Relaxed structures: NbSi2 on CdS(0001)

The contact is strained to fit the semiconductor's face, in one or more orientations, and the learned potential PET-MAD chose the terminations. DFT then relaxed each cell, with the semiconductor's middle held.

A periodic cell with two interfaces (Cd28Nb25S32Si48), relaxed in r2SCAN:
133
Lattice="8.3407 0 0 -4.1703 7.2232 0 -0.0506 1.5438 43.243" pbc="T T T"
S 0 2.408 1.277
S 4.17 2.408 1.277
S -2.085 6.019 1.277
S 2.085 6.019 1.277
Cd 2.085 3.612 2.111
Cd 6.255 3.612 2.111
Cd 0 7.223 2.111
Cd 4.17 7.223 2.111
S 2.085 3.612 4.666
S 6.255 3.612 4.666
S 0 7.223 4.666
S 4.17 7.223 4.666
Cd 0 2.408 5.5
Cd 4.17 2.408 5.5
Cd -2.085 6.019 5.5
Cd 2.085 6.019 5.5
S 2.036 6.169 7.949
S -2.163 5.967 8.024
S 4.057 2.271 8.101
S 0.039 2.487 8.194
Cd 6.12 3.547 8.728
Cd 4.16 7.21 8.819
Cd 2.212 3.822 8.872
Cd -0.14 7.044 9.18
S 0.768 5.088 10.801
S 2.269 0.918 11.145
S 7.323 0.528 11.172
Nb 0.387 2.705 11.224
S 6.137 3.705 11.325
Si 6.03 0.484 13.123
Si -2.15 5.342 13.112
Si -0.746 7.566 13.114
Si 2.052 2.983 13.201
Nb 0.619 5.252 13.249
Nb -3.548 7.625 13.162
Nb 4.79 2.807 13.293
Si 3.494 5.135 13.276
Si -0.866 2.71 13.358
Si 5.377 1.548 15.419
Si -0.026 1.63 15.393
Nb 2.679 1.621 15.358
Si 1.25 3.975 15.37
Nb -1.503 4.051 15.391
Si 4.112 4.09 15.402
Si -2.946 6.369 15.376
Nb 2.66 6.433 15.378
Si -0.064 6.49 15.408
Si 4.095 1.563 17.572
Nb 6.847 1.615 17.572
Si 1.252 1.676 17.575
Si -0.057 3.963 17.576
Nb 2.669 4.027 17.561
Si 5.413 4.086 17.595
Nb -1.5 6.433 17.578
Si 4.105 6.382 17.565
Si 1.239 6.486 17.576
Si -0.735 2.815 19.767
Si 1.915 2.827 19.769
Nb 4.763 2.817 19.78
Si -2.261 5.238 19.771
Nb 0.586 5.23 19.778
Si 3.439 5.225 19.761
Nb -3.584 7.638 19.772
Si -0.733 7.633 19.77
Si 1.905 7.643 19.764
Nb 2.675 1.616 21.964
Si 5.419 1.556 21.964
Si -0.071 1.676 21.958
Nb -1.498 4.027 21.959
Si 1.246 3.963 21.956
Si 4.101 4.086 21.959
Si -2.925 6.373 21.964
Nb 2.672 6.429 21.958
Si -0.072 6.492 21.965
Si 1.248 1.676 24.142
Si -0.067 3.963 24.137
Nb 2.671 4.026 24.139
Si 5.411 4.072 24.149
Si 4.089 6.363 24.146
Si 1.253 6.509 24.147
Si 4.103 1.565 24.16
Nb 6.845 1.622 24.157
Nb -1.5 6.431 24.157
Si 1.922 2.775 26.337
Si -0.732 2.861 26.341
Si -2.244 5.177 26.336
Nb 0.624 5.215 26.313
Si 3.443 5.251 26.345
Nb -3.577 7.615 26.317
Nb 4.724 2.855 26.38
Si -0.739 7.655 26.366
Si 1.88 7.654 26.375
Si -0.236 1.66 28.398
Si 1.567 3.994 28.441
Si -2.805 6.268 28.48
Si -0.121 6.494 28.454
Nb 2.671 6.522 28.499
Nb 2.573 1.509 28.553
Si 5.494 1.655 28.551
Nb -1.365 4.047 28.558
Si 4.041 4.168 28.801
S -0.394 3.963 31.018
S -1.999 7.97 31.046
S 4.167 3.915 31.053
S 2.339 7.198 31.062
Cd 4.534 1.437 31.734
Cd 1.873 4.837 31.846
Cd -2.265 5.524 31.784
Cd -0.069 1.596 31.925
S 4.22 1.541 34.314
S -2.185 5.246 34.341
S 2.002 5.067 34.388
S -0.051 1.557 34.45
Cd 4.137 3.934 35.187
Cd -0.149 3.985 35.198
Cd 2.056 7.485 35.193
Cd -2.067 7.642 35.19
S -0.051 3.952 37.743
S 4.12 3.952 37.743
S -2.136 7.563 37.743
S 2.035 7.563 37.743
Cd -0.051 1.544 38.577
Cd 4.12 1.544 38.577
Cd -2.136 5.155 38.577
Cd 2.035 5.155 38.577
S -0.051 1.544 41.131
S 4.12 1.544 41.131
S -2.136 5.155 41.131
S 2.035 5.155 41.131
Cd -0.051 3.952 41.966
Cd 4.12 3.952 41.966
Cd -2.136 7.563 41.966
Cd 2.035 7.563 41.966
